Relaxed structures from a DFT study of Ta on Ru's site at the basal ⟨a⟩ edge dislocation in Ru (P63/mmc)

They can include metastable forms and reference structures, such as a clean host or a free molecule. Learned potentials proposed many of the starting structures, and made any amorphous part.

The defect in the dipole's cell (Ru743Ta), relaxed in PBEsol with the first 500 atoms held:
744
Lattice="41.8698 0 0 0.0729 25.5336 2.3305 0 0 9.3219" pbc="T T T"
Ru 9.901 5.577 0.554
Ru 15.733 1.311 0.733
Ru 7.262 1.406 0.698
Ru 10.095 1.443 0.69
Ru 12.938 1.419 0.696
Ru 16.022 5.474 0.738
Ru 13.245 5.621 0.669
Ru 26.88 0.746 0.822
Ru 29.653 0.678 0.839
Ru 24.102 0.865 0.804
Ru 21.319 1.009 0.784
Ru 18.534 1.159 0.763
Ru 26.981 4.971 0.786
Ru 24.264 5.072 0.781
Ru 21.541 5.201 0.775
Ru 18.815 5.339 0.767
Ru 8.628 3.496 1.405
Ru 11.547 3.532 1.365
Ru 31.076 15.544 1.428
Ru 28.512 15.559 1.446
Ru 20.036 3.173 1.536
Ru 17.249 3.324 1.504
Ru 14.428 3.473 1.461
Ru 25.691 7.139 1.548
Ru 28.376 7.061 1.546
Ru 28.44 11.312 1.517
Ru 25.809 11.398 1.529
Ru 23.187 11.537 1.545
Ru 25.926 15.669 1.498
Ru 23.345 15.846 1.531
Ru 28.304 2.821 1.577
Ru 25.554 2.906 1.566
Ru 22.799 3.031 1.552
Ru 23.013 7.254 1.551
Ru 20.35 7.39 1.56
Ru 17.712 7.539 1.58
Ru 15.136 7.723 1.636
Ru 20.576 11.691 1.563
Ru 17.971 11.848 1.583
Ru 15.368 11.998 1.605
Ru 7.533 12.089 1.621
Ru 10.146 12.115 1.636
Ru 12.755 12.094 1.623
Ru 20.738 16.004 1.55
Ru 18.112 16.15 1.561
Ru 4.835 16.262 1.568
Ru 7.493 16.35 1.574
Ru 15.468 16.273 1.569
Ru 10.153 16.38 1.577
Ru 12.812 16.356 1.575
Ru 12.62 7.874 1.74
Ru 10.159 7.818 1.769
Ru 11.422 5.6 2.842
Ru 8.68 5.588 2.918
Ru 28.592 17.646 2.932
Ru 31.086 17.719 2.886
Ru 33.555 17.657 2.933
Ru 8.665 1.425 3.028
Ru 11.523 1.447 3.008
Ru 14.332 1.374 3.049
Ru 28.467 13.443 3.032
Ru 26.085 17.808 3.018
Ru 36.075 17.835 3.034
Ru 25.491 0.802 3.143
Ru 22.711 0.936 3.125
Ru 19.927 1.083 3.104
Ru 17.135 1.235 3.081
Ru 28.34 4.937 3.118
Ru 25.622 5.018 3.114
Ru 22.904 5.135 3.109
Ru 20.179 5.269 3.102
Ru 17.424 5.408 3.087
Ru 14.637 5.551 3.055
Ru 28.409 9.181 3.082
Ru 25.753 9.265 3.088
Ru 23.11 9.389 3.096
Ru 20.483 9.535 3.108
Ru 17.877 9.694 3.126
Ru 25.853 13.541 3.052
Ru 23.251 13.691 3.074
Ru 20.646 13.848 3.094
Ru 18.035 14.002 3.112
Ru 15.413 14.139 3.127
Ru 7.516 14.218 3.138
Ru 12.781 14.225 3.141
Ru 10.149 14.255 3.145
Ru 23.505 17.998 3.076
Ru 38.666 18.003 3.083
Ru 20.871 18.149 3.099
Ru 41.309 18.143 3.099
Ru 2.106 18.274 3.105
Ru 18.208 18.285 3.106
Ru 4.784 18.389 3.108
Ru 15.529 18.399 3.109
Ru 7.47 18.469 3.11
Ru 10.157 18.503 3.111
Ru 12.845 18.476 3.11
Ru 23.964 22.217 3.147
Ru 21.185 22.365 3.122
Ru 1.918 22.499 3.104
Ru 18.419 22.509 3.104
Ru 4.67 22.621 3.091
Ru 15.664 22.633 3.09
Ru 7.418 22.709 3.08
Ru 10.166 22.745 3.076
Ru 12.916 22.717 3.08
Ru 28.269 0.706 3.165
Ru 15.295 9.866 3.158
Ru 7.577 9.971 3.202
Ru 10.145 9.992 3.228
Ru 12.716 9.982 3.209
Ru 26.804 22.048 3.212
Ru 35.439 22.073 3.187
Ru 29.651 22.044 3.258
Ru 32.563 22.01 3.283
Ru 10.095 3.496 3.707
Ru 12.965 3.523 3.729
Ru 15.847 3.402 3.819
Ru 7.219 3.535 3.766
Ru 29.798 15.538 3.765
Ru 32.359 15.541 3.765
Ru 27.219 15.601 3.803
Ru 24.638 15.758 3.849
Ru 6.004 24.78 3.836
Ru 14.339 24.794 3.835
Ru 8.776 24.852 3.818
Ru 11.563 24.857 3.816
Ru 26.929 2.857 3.902
Ru 24.178 2.965 3.89
Ru 21.42 3.101 3.875
Ru 18.645 3.248 3.851
Ru 27.032 7.095 3.877
Ru 24.351 7.192 3.88
Ru 21.679 7.32 3.885
Ru 19.028 7.463 3.896
Ru 16.419 7.627 3.931
Ru 27.124 11.348 3.852
Ru 24.496 11.463 3.868
Ru 21.881 11.614 3.884
Ru 19.273 11.769 3.903
Ru 16.671 11.926 3.925
Ru 14.065 12.057 3.946
Ru 22.046 15.927 3.871
Ru 19.427 16.079 3.886
Ru 3.511 16.205 3.895
Ru 16.792 16.215 3.895
Ru 6.163 16.311 3.901
Ru 14.141 16.321 3.902
Ru 8.823 16.374 3.906
Ru 11.482 16.376 3.906
Ru 25.163 20.055 3.914
Ru 37.018 20.067 3.911
Ru 22.414 20.2 3.89
Ru 39.795 20.197 3.889
Ru 0.649 20.329 3.881
Ru 19.677 20.339 3.882
Ru 3.369 20.455 3.876
Ru 16.955 20.466 3.876
Ru 6.086 20.557 3.871
Ru 8.803 20.618 3.868
Ru 11.521 20.618 3.868
Ru 14.239 20.567 3.871
Ru 25.485 24.225 3.919
Ru 22.684 24.381 3.895
Ru 19.899 24.53 3.872
Ru 17.116 24.674 3.852
Ru 13.884 7.835 4.021
Ru 8.841 12.116 3.961
Ru 11.449 12.112 3.962
Ru 34.244 19.921 3.964
Ru 28.156 19.956 4.011
Ru 28.278 24.123 3.964
Ru 31.118 24.094 3.968
Ru 8.9 7.882 4.086
Ru 11.399 7.853 4.086
Ru 30.942 19.965 4.109
Ru 10.269 5.571 5.209
Ru 29.826 17.681 5.232
Ru 32.326 17.655 5.23
Ru 13.051 5.58 5.301
Ru 27.34 17.704 5.299
Ru 34.816 17.721 5.333
Ru 21.319 1.009 5.445
Ru 18.533 1.158 5.423
Ru 15.732 1.314 5.398
Ru 7.263 1.408 5.362
Ru 10.099 1.441 5.35
Ru 12.938 1.415 5.354
Ru 26.981 4.971 5.446
Ru 24.264 5.072 5.442
Ru 21.542 5.2 5.436
Ru 18.805 5.34 5.428
Ru 16.055 5.485 5.403
Ru 27.08 9.217 5.416
Ru 24.429 9.324 5.422
Ru 21.794 9.461 5.431
Ru 19.177 9.613 5.447
Ru 29.773 13.424 5.356
Ru 27.157 13.481 5.372
Ru 24.552 13.614 5.393
Ru 21.949 13.77 5.415
Ru 19.341 13.926 5.434
Ru 24.804 17.913 5.388
Ru 37.364 17.922 5.394
Ru 22.193 18.076 5.422
Ru 39.986 18.074 5.423
Ru 0.77 18.21 5.434
Ru 19.542 18.219 5.433
Ru 3.444 18.335 5.437
Ru 16.87 18.346 5.438
Ru 6.126 18.435 5.439
Ru 14.188 18.442 5.44
Ru 8.813 18.493 5.441
Ru 11.502 18.498 5.441
Ru 0.54 22.431 5.442
Ru 19.799 22.439 5.442
Ru 3.295 22.563 5.428
Ru 17.041 22.574 5.428
Ru 6.044 22.671 5.416
Ru 8.793 22.734 5.408
Ru 11.54 22.739 5.406
Ru 14.29 22.681 5.415
Ru 26.879 0.745 5.482
Ru 29.655 0.68 5.501
Ru 24.102 0.865 5.465
Ru 16.585 9.782 5.469
Ru 14.003 9.938 5.516
Ru 16.725 14.076 5.45
Ru 6.198 14.183 5.463
Ru 8.833 14.246 5.474
Ru 14.098 14.19 5.466
Ru 11.465 14.251 5.474
Ru 25.371 22.137 5.498
Ru 36.843 22.145 5.501
Ru 22.573 22.291 5.466
Ru 8.864 9.995 5.552
Ru 11.425 9.997 5.553
Ru 28.251 22.013 5.587
Ru 31.119 22.04 5.611
Ru 33.997 21.997 5.553
Ru 8.654 3.524 6.037
Ru 11.563 3.492 6.06
Ru 14.411 3.491 6.104
Ru 31.078 15.544 6.089
Ru 28.507 15.555 6.109
Ru 10.173 24.868 6.145
Ru 28.303 2.821 6.237
Ru 25.555 2.905 6.227
Ru 22.8 3.03 6.213
Ru 20.034 3.174 6.195
Ru 17.253 3.323 6.17
Ru 25.691 7.139 6.209
Ru 28.375 7.061 6.207
Ru 23.013 7.254 6.212
Ru 20.35 7.39 6.219
Ru 17.717 7.541 6.242
Ru 28.44 11.312 6.177
Ru 25.809 11.4 6.19
Ru 23.187 11.538 6.206
Ru 20.576 11.691 6.224
Ru 17.971 11.849 6.244
Ru 25.928 15.674 6.16
Ru 23.345 15.846 6.192
Ru 20.739 16.005 6.21
Ru 18.112 16.15 6.222
Ru 4.835 16.262 6.229
Ru 7.493 16.349 6.235
Ru 15.468 16.273 6.23
Ru 10.152 16.38 6.238
Ru 12.812 16.356 6.235
Ru 23.795 20.131 6.23
Ru 38.414 20.13 6.224
Ru 21.04 20.27 6.215
Ru 41.158 20.264 6.215
Ru 2.01 20.394 6.209
Ru 18.316 20.404 6.209
Ru 4.727 20.509 6.204
Ru 15.597 20.52 6.204
Ru 7.445 20.594 6.2
Ru 10.162 20.626 6.198
Ru 12.879 20.6 6.2
Ru 24.083 24.305 6.236
Ru 21.291 24.456 6.213
Ru 18.507 24.604 6.193
Ru 4.617 24.726 6.174
Ru 15.727 24.736 6.174
Ru 7.388 24.823 6.159
Ru 12.949 24.831 6.153
Ru 15.139 7.734 6.302
Ru 15.369 11.998 6.266
Ru 7.533 12.088 6.28
Ru 10.145 12.115 6.297
Ru 12.755 12.094 6.286
Ru 26.579 19.988 6.261
Ru 35.618 19.996 6.271
Ru 29.694 24.09 6.309
Ru 32.552 24.109 6.29
Ru 26.886 24.164 6.268
Ru 10.139 7.82 6.431
Ru 12.633 7.89 6.387
Ru 32.526 19.946 6.404
Ru 29.79 19.934 6.478
Ru 8.727 5.606 7.514
Ru 31.066 17.72 7.548
Ru 11.46 5.591 7.553
Ru 33.562 17.645 7.607
Ru 28.604 17.662 7.579
Ru 17.135 1.237 7.741
Ru 8.673 1.441 7.674
Ru 11.529 1.432 7.689
Ru 14.325 1.382 7.705
Ru 14.614 5.551 7.693
Ru 28.409 9.181 7.743
Ru 25.753 9.266 7.749
Ru 28.466 13.443 7.695
Ru 25.854 13.541 7.713
Ru 23.251 13.691 7.735
Ru 26.087 17.817 7.684
Ru 36.074 17.832 7.694
Ru 23.509 18.001 7.739
Ru 38.669 18.001 7.742
Ru 7.418 22.709 7.742
Ru 10.167 22.744 7.737
Ru 12.915 22.716 7.74
Ru 28.265 0.705 7.822
Ru 25.493 0.8 7.807
Ru 22.712 0.935 7.785
Ru 19.926 1.083 7.765
Ru 28.34 4.937 7.779
Ru 25.622 5.018 7.775
Ru 22.904 5.135 7.77
Ru 20.178 5.269 7.763
Ru 17.427 5.41 7.752
Ru 23.109 9.389 7.757
Ru 20.483 9.535 7.768
Ru 17.878 9.694 7.788
Ru 15.296 9.871 7.82
Ru 20.646 13.849 7.755
Ru 18.035 14.002 7.772
Ru 15.413 14.14 7.789
Ru 7.516 14.219 7.8
Ru 12.781 14.225 7.801
Ru 10.149 14.255 7.806
Ru 20.871 18.149 7.758
Ru 41.309 18.143 7.761
Ru 2.105 18.275 7.767
Ru 18.207 18.285 7.767
Ru 4.785 18.389 7.769
Ru 15.53 18.399 7.77
Ru 7.469 18.47 7.771
Ru 10.158 18.503 7.772
Ru 12.845 18.476 7.771
Ru 23.968 22.215 7.813
Ru 21.182 22.366 7.782
Ru 1.919 22.499 7.765
Ru 18.419 22.508 7.765
Ru 4.671 22.622 7.751
Ru 15.664 22.633 7.752
Ru 7.572 9.978 7.861
Ru 10.147 9.992 7.889
Ru 12.711 9.979 7.872
Ru 32.588 22.04 7.914
Ru 26.789 22.065 7.855
Ru 35.429 22.061 7.863
Ru 29.669 22.006 7.952
Ru 7.233 3.523 8.403
Ru 10.09 3.501 8.373
Ru 12.978 3.547 8.415
Ru 29.799 15.545 8.422
Ru 32.359 15.534 8.429
Ru 21.419 3.101 8.536
Ru 18.647 3.249 8.515
Ru 15.836 3.402 8.469
Ru 27.032 7.094 8.539
Ru 24.351 7.193 8.541
Ru 21.679 7.32 8.545
Ru 27.124 11.346 8.514
Ru 24.496 11.464 8.529
Ru 21.881 11.613 8.545
Ru 27.218 15.601 8.463
Ru 24.641 15.761 8.508
Ru 22.045 15.927 8.533
Ru 19.428 16.078 8.547
Ru 39.789 20.197 8.549
Ru 0.649 20.33 8.542
Ru 19.678 20.338 8.543
Ru 3.37 20.455 8.537
Ru 16.956 20.466 8.537
Ru 6.086 20.557 8.532
Ru 8.803 20.615 8.529
Ru 11.521 20.622 8.529
Ru 14.238 20.566 8.532
Ru 19.899 24.531 8.533
Ru 17.116 24.675 8.513
Ru 6.003 24.781 8.498
Ru 8.778 24.85 8.479
Ru 14.338 24.793 8.495
Ru 11.565 24.858 8.479
Ru 26.929 2.857 8.563
Ru 24.178 2.964 8.551
Ru 19.03 7.463 8.559
Ru 16.42 7.631 8.595
Ru 19.273 11.769 8.564
Ru 16.671 11.928 8.587
Ru 8.841 12.112 8.62
Ru 11.449 12.118 8.625
Ru 14.064 12.053 8.607
Ru 3.511 16.204 8.556
Ru 16.792 16.216 8.557
Ru 6.163 16.312 8.562
Ru 14.141 16.32 8.564
Ru 8.823 16.373 8.567
Ru 11.483 16.377 8.567
Ru 27.972 19.916 8.646
Ru 34.109 19.956 8.64
Ru 25.195 20.064 8.578
Ru 37.046 20.061 8.569
Ru 22.405 20.2 8.551
Ru 28.279 24.119 8.621
Ru 31.122 24.092 8.628
Ru 25.484 24.228 8.584
Ru 22.684 24.38 8.554
Ru 13.888 7.837 8.66
Ru 8.905 7.877 8.739
Ru 11.405 7.865 8.753
Ru 31.312 19.96 8.766
Ru 29.821 17.669 9.887
Ru 32.321 17.66 9.899
Ru 29.773 13.418 10.015
Ru 27.158 13.485 10.033
Ru 27.336 17.702 9.981
Ru 34.813 17.72 9.978
Ru 24.803 17.91 10.046
Ru 27.08 9.218 10.076
Ru 24.429 9.323 10.083
Ru 21.794 9.461 10.093
Ru 19.177 9.613 10.107
Ru 16.581 9.779 10.133
Ru 24.551 13.611 10.053
Ru 21.949 13.771 10.076
Ru 19.341 13.926 10.095
Ru 16.725 14.075 10.112
Ru 6.198 14.181 10.124
Ru 8.833 14.248 10.134
Ru 11.465 14.249 10.136
Ru 14.098 14.192 10.126
Ru 37.364 17.924 10.055
Ru 22.192 18.076 10.081
Ru 39.985 18.074 10.086
Ru 0.77 18.21 10.094
Ru 19.542 18.219 10.095
Ru 3.444 18.335 10.098
Ru 16.87 18.346 10.099
Ru 6.126 18.434 10.101
Ru 14.188 18.444 10.101
Ru 8.813 18.495 10.102
Ru 11.502 18.497 10.102
Ru 22.571 22.291 10.124
Ru 0.54 22.431 10.102
Ru 19.8 22.439 10.104
Ru 3.295 22.563 10.089
Ru 17.041 22.575 10.089
Ru 6.044 22.671 10.077
Ru 8.793 22.735 10.068
Ru 11.541 22.739 10.069
Ru 14.289 22.68 10.076
Ru 14.004 9.938 10.177
Ru 8.863 10.001 10.21
Ru 11.424 9.991 10.218
Ru 28.238 21.991 10.223
Ru 33.982 22.011 10.238
Ru 25.381 22.137 10.17
Ru 36.852 22.145 10.153
Ru 31.124 22.035 10.268
Ru 4.617 24.724 10.837
Ru 15.725 24.739 10.833
Ru 7.392 24.823 10.816
Ru 12.953 24.833 10.817
Ru 10.167 24.869 10.807
Ru 26.602 19.988 10.945
Ru 35.639 19.993 10.914
Ru 23.791 20.129 10.887
Ru 38.411 20.131 10.888
Ru 21.041 20.27 10.877
Ru 41.159 20.264 10.876
Ru 2.01 20.394 10.87
Ru 18.316 20.404 10.87
Ru 4.728 20.509 10.865
Ru 15.597 20.52 10.865
Ru 7.445 20.593 10.861
Ru 10.162 20.626 10.859
Ru 12.88 20.6 10.861
Ru 26.892 24.157 10.934
Ru 24.082 24.303 10.898
Ru 21.292 24.456 10.874
Ru 18.506 24.604 10.854
Ru 29.687 24.105 10.951
Ru 32.544 24.093 10.967
Ru 29.75 19.946 11.086
Ru 32.478 19.928 11.131
Ru 4.474 1.297 0.74
Ru 4.179 5.47 0.748
Ru 7.106 5.578 0.68
Ru 32.438 0.683 0.838
Ru 35.212 0.748 0.819
Ru 37.987 0.862 0.804
Ru 40.77 1.002 0.785
Ru 1.681 1.146 0.763
Ru 29.697 4.914 0.788
Ru 32.412 4.918 0.788
Ru 35.127 4.973 0.783
Ru 37.844 5.068 0.781
Ru 40.576 5.193 0.776
Ru 1.438 5.332 0.765
Ru 0.198 3.164 1.536
Ru 2.968 3.31 1.514
Ru 5.792 3.47 1.456
Ru 31.06 7.032 1.545
Ru 33.743 7.064 1.545
Ru 36.426 7.142 1.549
Ru 39.115 7.255 1.548
Ru 31.071 11.281 1.511
Ru 33.704 11.316 1.517
Ru 36.336 11.408 1.529
Ru 38.963 11.545 1.544
Ru 33.65 15.556 1.456
Ru 36.23 15.686 1.504
Ru 38.817 15.853 1.534
Ru 41.43 16.001 1.55
Ru 31.049 2.79 1.58
Ru 33.798 2.823 1.575
Ru 36.542 2.904 1.565
Ru 39.3 3.027 1.551
Ru 41.79 7.386 1.557
Ru 2.562 7.529 1.574
Ru 5.153 7.698 1.622
Ru 41.581 11.691 1.559
Ru 2.318 11.838 1.58
Ru 4.922 11.985 1.602
Ru 2.191 16.14 1.561
Ru 7.664 7.889 1.708
Ru 5.603 5.535 3.046
Ru 31.077 13.421 3.021
Ru 33.688 13.447 3.037
Ru 36.597 0.799 3.143
Ru 39.378 0.931 3.122
Ru 0.292 1.072 3.104
Ru 3.074 1.221 3.083
Ru 5.878 1.365 3.05
Ru 31.055 4.909 3.118
Ru 33.773 4.938 3.116
Ru 36.487 5.014 3.113
Ru 39.209 5.136 3.111
Ru 0.068 5.259 3.102
Ru 2.807 5.4 3.093
Ru 31.067 9.157 3.078
Ru 33.727 9.186 3.082
Ru 36.382 9.276 3.087
Ru 39.031 9.39 3.097
Ru 41.665 9.538 3.105
Ru 2.406 9.683 3.122
Ru 4.993 9.85 3.15
Ru 36.299 13.553 3.052
Ru 38.906 13.694 3.078
Ru 41.516 13.849 3.093
Ru 2.26 13.992 3.11
Ru 4.884 14.128 3.126
Ru 38.25 22.216 3.148
Ru 41.03 22.36 3.119
Ru 31.044 0.667 3.172
Ru 33.828 0.708 3.159
Ru 4.377 3.385 3.817
Ru 29.756 11.286 3.844
Ru 32.388 11.29 3.843
Ru 34.941 15.61 3.811
Ru 29.677 2.797 3.911
Ru 32.424 2.799 3.909
Ru 35.171 2.857 3.901
Ru 37.927 2.953 3.879
Ru 40.676 3.085 3.865
Ru 1.579 3.236 3.857
Ru 29.718 7.038 3.876
Ru 32.402 7.041 3.875
Ru 35.093 7.097 3.874
Ru 37.767 7.195 3.851
Ru 40.459 7.32 3.856
Ru 1.237 7.456 3.89
Ru 3.863 7.609 3.921
Ru 35.022 11.354 3.853
Ru 37.654 11.484 3.858
Ru 40.271 11.625 3.875
Ru 1.014 11.765 3.9
Ru 3.619 11.915 3.922
Ru 6.226 12.044 3.942
Ru 37.52 15.773 3.851
Ru 40.12 15.928 3.873
Ru 0.873 16.073 3.886
Ru 36.745 24.233 3.919
Ru 39.541 24.376 3.892
Ru 0.452 24.522 3.873
Ru 3.23 24.661 3.855
Ru 6.41 7.81 3.982
Ru 33.952 24.123 3.957
Ru 40.769 1.005 5.445
Ru 1.683 1.145 5.424
Ru 4.474 1.294 5.398
Ru 29.698 4.918 5.45
Ru 32.409 4.915 5.447
Ru 35.126 4.969 5.445
Ru 37.831 5.046 5.431
Ru 40.592 5.172 5.426
Ru 1.433 5.328 5.427
Ru 4.21 5.464 5.406
Ru 6.977 5.612 5.356
Ru 29.737 9.161 5.411
Ru 32.393 9.162 5.41
Ru 35.052 9.226 5.413
Ru 37.694 9.356 5.412
Ru 40.364 9.491 5.42
Ru 1.108 9.608 5.442
Ru 32.379 13.42 5.356
Ru 34.994 13.494 5.374
Ru 37.604 13.619 5.395
Ru 40.211 13.773 5.416
Ru 0.954 13.922 5.433
Ru 3.571 14.063 5.448
Ru 32.44 0.68 5.499
Ru 35.209 0.747 5.48
Ru 37.989 0.866 5.463
Ru 3.708 9.762 5.464
Ru 6.282 9.925 5.505
Ru 39.644 22.289 5.46
Ru 5.782 3.459 6.131
Ru 33.645 15.563 6.115
Ru 31.051 2.79 6.241
Ru 33.794 2.821 6.238
Ru 36.538 2.895 6.232
Ru 39.299 3.038 6.213
Ru 0.202 3.156 6.204
Ru 2.975 3.311 6.17
Ru 31.064 7.032 6.206
Ru 33.739 7.064 6.203
Ru 36.405 7.14 6.215
Ta 39.114 7.252 6.21
Ru 41.812 7.386 6.225
Ru 2.569 7.526 6.231
Ru 31.071 11.281 6.172
Ru 33.702 11.318 6.178
Ru 36.332 11.418 6.196
Ru 38.963 11.529 6.204
Ru 41.584 11.699 6.226
Ru 2.32 11.839 6.241
Ru 36.231 15.684 6.167
Ru 38.818 15.844 6.194
Ru 41.43 16.001 6.212
Ru 2.19 16.14 6.222
Ru 38.147 24.304 6.234
Ru 40.93 24.449 6.213
Ru 1.842 24.591 6.194
Ru 5.149 7.697 6.28
Ru 4.922 11.984 6.263
Ru 35.339 24.163 6.268
Ru 7.672 7.877 6.383
Ru 3.076 1.221 7.744
Ru 5.873 1.362 7.714
Ru 5.582 5.539 7.725
Ru 31.067 9.157 7.739
Ru 33.726 9.184 7.742
Ru 36.388 9.27 7.746
Ru 31.075 13.42 7.682
Ru 33.687 13.446 7.696
Ru 36.301 13.549 7.715
Ru 38.906 13.696 7.736
Ru 31.05 0.666 7.832
Ru 33.823 0.709 7.824
Ru 36.599 0.804 7.802
Ru 39.379 0.935 7.786
Ru 0.289 1.074 7.765
Ru 31.056 4.909 7.779
Ru 33.771 4.939 7.778
Ru 36.493 5.022 7.771
Ru 39.211 5.107 7.789
Ru 0.06 5.266 7.761
Ru 2.812 5.4 7.752
Ru 39.03 9.421 7.773
Ru 41.66 9.529 7.764
Ru 2.407 9.682 7.782
Ru 4.993 9.848 7.811
Ru 41.514 13.844 7.756
Ru 2.26 13.992 7.772
Ru 4.883 14.127 7.786
Ru 38.255 22.219 7.805
Ru 41.027 22.359 7.782
Ru 40.692 3.086 8.537
Ru 1.579 3.239 8.515
Ru 4.37 3.386 8.486
Ru 29.718 7.039 8.537
Ru 32.402 7.039 8.538
Ru 35.092 7.099 8.539
Ru 29.756 11.288 8.504
Ru 32.387 11.287 8.504
Ru 35.021 11.352 8.514
Ru 37.645 11.482 8.531
Ru 40.278 11.627 8.545
Ru 34.939 15.61 8.472
Ru 37.521 15.77 8.513
Ru 40.121 15.928 8.534
Ru 0.873 16.071 8.547
Ru 0.451 24.521 8.534
Ru 3.231 24.661 8.516
Ru 29.677 2.797 8.57
Ru 32.423 2.799 8.571
Ru 35.172 2.86 8.562
Ru 37.911 2.954 8.551
Ru 37.754 7.194 8.556
Ru 40.473 7.321 8.562
Ru 1.24 7.457 8.554
Ru 3.864 7.607 8.584
Ru 1.015 11.762 8.561
Ru 3.619 11.912 8.582
Ru 6.225 12.047 8.604
Ru 33.954 24.126 8.621
Ru 36.745 24.23 8.578
Ru 39.541 24.385 8.555
Ru 6.413 7.811 8.659
Ru 32.38 13.423 10.018
Ru 34.997 13.488 10.035
Ru 29.737 9.16 10.071
Ru 32.395 9.162 10.071
Ru 35.053 9.222 10.074
Ru 37.708 9.333 10.084
Ru 40.352 9.466 10.093
Ru 1.107 9.606 10.102
Ru 3.704 9.763 10.125
Ru 37.603 13.625 10.058
Ru 40.21 13.775 10.079
Ru 0.952 13.919 10.094
Ru 3.57 14.063 10.109
Ru 39.642 22.289 10.123
Ru 6.284 9.924 10.166
Ru 35.344 24.167 10.926
Ru 38.144 24.306 10.895
Ru 40.933 24.449 10.874
Ru 1.842 24.592 10.855
